Relaxed surfaces of Ta2TiO7 (P-1)

Miller indices refer to the conventional cell with roughly a = 10.4 Å, b = 7.6 Å, c = 11.9 Å, alpha = 90.0°, beta = 119.6°, gamma = 100.6°. A slab's termination, or an adsorbate's site, needn't be the most stable one. Unless it was free, the lattice is the bulk crystal's, which may come from another functional.

A (001) slab (42 O, 12 Ta and 6 Ti atoms), relaxed in r2SCAN:
60
Lattice="7.6198 0 0 -1.9089 10.1899 0 0 0 23.5931" pbc="T T F"
O -0.003 10.183 7.516
O 3.804 10.179 7.513
O 3.814 1.99 7.613
O 1.9 8.201 7.607
O -0.006 1.978 7.662
O 1.905 4.294 7.679
O 5.707 4.264 7.697
O 0.001 5.937 7.701
O 3.802 5.93 7.693
O 5.712 8.184 7.679
Ta 3.81 0.03 7.97
Ti 3.843 3.769 8.002
Ta 5.71 10.164 7.984
Ti -0.032 3.743 8.054
Ta 1.898 6.373 8.071
Ti 5.717 6.401 8.088
O 3.813 0.007 9.781
O -0.008 3.819 9.827
O 3.813 3.794 9.789
O 5.708 10.181 9.794
O 1.899 6.395 9.877
O 5.716 6.358 9.851
Ta 3.798 3.744 11.692
Ta 0 0 11.797
Ta 3.81 0 11.797
O 5.714 0.18 11.8
O 0.166 1.943 11.79
O 3.638 1.938 11.792
Ta 0.01 3.748 11.775
O 5.71 4.211 11.784
O 1.905 4.287 11.783
O 3.806 5.903 11.81
O 0.001 5.979 11.809
Ta 5.701 6.442 11.818
O 5.545 8.247 11.803
O 2.073 8.251 11.801
O -0.003 10.01 11.793
Ta 1.913 6.446 11.902
O -0.005 3.832 13.742
O 3.811 3.795 13.716
O 0.003 0.009 13.799
O 1.898 6.395 13.805
O 5.719 6.371 13.767
O 1.898 10.183 13.813
Ti -0.006 3.789 15.505
Ta 3.813 3.816 15.522
Ti 5.743 6.447 15.54
Ta 0.001 0.026 15.609
Ti 1.867 6.421 15.592
Ta 1.901 10.16 15.623
O -0.001 2.006 15.914
O 1.909 4.26 15.9
O 5.71 4.253 15.892
O 0.004 5.926 15.896
O 3.806 5.896 15.914
O 5.717 8.212 15.932
O 3.81 1.989 15.986
O 1.897 8.2 15.981
O 1.907 0.011 16.08
O 5.714 0.007 16.077
